Relaxed structures from a DFT study of the reaction O-HfCl3* + H2O → O-HfCl2(OH)* + HCl (co-reactant's ligand exchange; following O-H* + HfCl4 → O-HfCl3* + HCl; the grafted Hf is bonded to one O and one OH of the surface) on α-cristobalite SiO2(101) with 4.9 single silanols per nm²

They can include metastable forms and reference structures, such as a clean host or a free molecule. Learned potentials proposed many of the starting structures, and made any amorphous part.

A slab (Cl2H16HfO65Si32), relaxed in r2SCAN+rVV10 with the first 40 atoms held:
116
Lattice="12.8567 0 0 -2.0524 12.6918 0 0 0 27.5" pbc="T T F"
H 7.08 2.814 6
H 3.353 5.987 6
H -0.375 9.16 6
H 8.755 12.333 6
H 1.73 0.184 6.474
H 10.859 3.357 6.474
H 7.132 6.53 6.474
H 3.405 9.703 6.474
O 5.86 1.102 7.332
O 2.133 4.275 7.332
O 11.262 7.448 7.332
O 7.535 10.621 7.332
Si 6.589 2.542 7.355
Si 2.862 5.715 7.355
Si -0.866 8.888 7.355
Si 8.264 12.061 7.355
Si 2.254 0.294 7.843
O 9.266 0.518 7.774
Si 11.383 3.467 7.843
O 5.539 3.691 7.774
Si 7.656 6.64 7.843
O 1.812 6.864 7.774
Si 3.929 9.813 7.843
O 10.942 10.037 7.774
O 0 2.816 7.898
O 9.129 5.989 7.898
O 5.402 9.162 7.898
O 1.675 12.335 7.898
Si 5.232 0.017 8.345
O 2.383 1.84 8.29
Si 1.505 3.19 8.345
O 11.512 5.013 8.29
Si 10.634 6.363 8.345
O 7.785 8.186 8.29
Si 6.907 9.536 8.345
O 4.058 11.358 8.29
O 7.806 2.577 8.414
O 4.078 5.75 8.414
O 0.351 8.923 8.414
O 9.48 12.096 8.414
Si 1.649 8.063 8.847
Si 9.107 1.72 8.851
O 10.408 2.675 8.863
Si 5.377 4.892 8.851
O 6.679 5.848 8.864
O 2.95 9.022 8.865
Si 10.782 11.238 8.852
O -0.774 12.196 8.862
O 5.238 0.659 9.831
O 1.53 3.845 9.815
O 10.63 7.012 9.823
O 6.934 10.161 9.832
O 5.18 4.308 10.343
O 1.448 7.459 10.33
O 8.932 1.14 10.351
O 10.613 10.663 10.35
O 0.076 2.196 11.236
Si 4.568 0.443 11.28
Si 0.858 3.613 11.258
O 9.2 5.387 11.296
Si 9.985 6.803 11.288
O 5.45 8.546 11.294
Si 6.282 9.929 11.282
O 1.734 11.718 11.269
O -0.157 4.822 11.589
O 8.983 8.021 11.635
O 5.278 11.169 11.591
O 3.581 1.657 11.651
Si 9.438 1.385 11.872
Si 5.687 4.535 11.865
Si 1.948 7.666 11.853
Si -1.758 10.892 11.88
O 10.896 0.755 12.132
O 7.147 3.89 12.082
O 3.414 7.039 12.082
O -0.297 10.253 12.138
O 9.544 2.948 12.228
O 5.824 6.104 12.21
O 2.088 9.243 12.187
O -1.616 12.464 12.221
O 5.752 0.436 12.399
Si 12.446 1.138 12.37
O 2.021 3.636 12.378
Si 8.676 4.305 12.389
O 11.174 6.822 12.382
Si 4.949 7.447 12.387
O 7.427 9.966 12.419
Si 1.256 10.615 12.357
Si -0.383 5.938 12.747
Si 5.057 12.325 12.684
O 8.375 0.606 12.831
Si 3.349 2.81 12.779
O 4.634 3.788 12.839
O 0.903 6.921 12.834
Si 8.781 9.142 12.798
O 10.033 10.161 12.84
O -0.186 1.801 13.838
O 1.619 11.206 13.823
O 8.791 4.908 13.885
O 5.234 7.999 13.877
O 4.735 11.565 14.14
H 0.704 1.737 14.209
O 2.986 2.172 14.222
H 9.67 5.101 14.23
O -0.727 5.223 14.163
H -0.36 4.349 14.334
O 8.646 8.5 14.271
H 7.881 7.942 14.441
H 4.625 8.551 14.405
H 5.364 10.885 14.422
H 3.689 1.837 14.797
Hf 2.773 11.286 15.354
O 3.855 9.635 15.589
Cl 5.299 0.84 16.015
H 3.643 9.031 16.307
Cl 1.304 10.744 17.087

A slab (Cl2H16HfO65Si32), relaxed in r2SCAN+rVV10 with the first 40 atoms held:
116
Lattice="12.8567 0 0 -2.0524 12.6918 0 0 0 27.5" pbc="T T F"
H 7.08 2.814 6
H 3.353 5.987 6
H -0.375 9.16 6
H 8.755 12.333 6
H 1.73 0.184 6.474
H 10.859 3.357 6.474
H 7.132 6.53 6.474
H 3.405 9.703 6.474
O 5.86 1.102 7.332
O 2.133 4.275 7.332
O 11.262 7.448 7.332
O 7.535 10.621 7.332
Si 6.589 2.542 7.355
Si 2.862 5.715 7.355
Si -0.866 8.888 7.355
Si 8.264 12.061 7.355
Si 2.254 0.294 7.843
O 9.266 0.518 7.774
Si 11.383 3.467 7.843
O 5.539 3.691 7.774
Si 7.656 6.64 7.843
O 1.812 6.864 7.774
Si 3.929 9.813 7.843
O 10.942 10.037 7.774
O 0 2.816 7.898
O 9.129 5.989 7.898
O 5.402 9.162 7.898
O 1.675 12.335 7.898
Si 5.232 0.017 8.345
O 2.383 1.84 8.29
Si 1.505 3.19 8.345
O 11.512 5.013 8.29
Si 10.634 6.363 8.345
O 7.785 8.186 8.29
Si 6.907 9.536 8.345
O 4.058 11.358 8.29
O 7.806 2.577 8.414
O 4.078 5.75 8.414
O 0.351 8.923 8.414
O 9.48 12.096 8.414
Si 1.651 8.062 8.85
Si 9.107 1.72 8.852
O 10.407 2.676 8.864
Si 5.378 4.892 8.851
O 6.677 5.851 8.863
O 2.951 9.023 8.863
Si 10.781 11.237 8.854
O -0.775 12.194 8.863
O 5.222 0.67 9.823
O 1.517 3.839 9.82
O 10.649 7.017 9.819
O 6.918 10.176 9.826
O 5.2 4.307 10.345
O 1.48 7.449 10.334
O 8.929 1.146 10.353
O 10.596 10.66 10.352
O 9.173 5.391 11.246
Si 4.543 0.477 11.273
O 0.062 2.203 11.262
Si 0.845 3.621 11.266
Si 9.971 6.799 11.262
O 5.424 8.585 11.294
Si 6.246 9.978 11.272
O 1.695 11.76 11.274
O 3.561 1.703 11.627
O -0.171 4.838 11.585
O 8.964 8.02 11.586
O 5.254 11.216 11.586
Si 9.417 1.392 11.88
Si 5.68 4.552 11.873
Si 1.936 7.702 11.868
Si 11.074 10.884 11.887
O 7.143 3.935 12.142
O -0.319 10.259 12.143
O 10.874 0.767 12.151
O 9.535 2.962 12.221
O 5.81 6.132 12.187
O 3.403 7.097 12.173
O 2.063 9.281 12.157
O -1.658 12.454 12.235
O 5.732 0.497 12.377
Si 12.426 1.14 12.391
O 2.003 3.664 12.392
Si 8.688 4.328 12.377
O 11.13 6.817 12.39
Si 4.95 7.479 12.383
O 7.405 9.998 12.4
Si 1.232 10.65 12.367
Si -0.402 5.955 12.739
Si 8.732 9.133 12.743
Si 5.014 12.36 12.701
O 8.346 0.634 12.836
Si 3.335 2.832 12.781
O 4.615 3.821 12.841
O 0.87 6.953 12.825
O 10.007 10.121 12.838
O 8.919 4.983 13.847
O 1.583 11.224 13.828
O -0.2 1.79 13.862
O 5.207 8.077 13.887
O 4.661 11.619 14.136
H 0.689 1.721 14.234
O 2.985 2.178 14.215
H 9.819 4.931 14.196
O -0.758 5.246 14.158
H 6.131 8.057 14.181
O 8.349 8.414 14.154
H -0.272 4.455 14.413
H 8.841 7.631 14.42
H 5.231 10.896 14.425
H 3.685 1.824 14.789
H 4.113 8.97 15.241
Hf 2.639 11.27 15.446
O 3.692 9.701 15.712
Cl 5.258 0.839 16.049
Cl 0.959 10.924 17.035
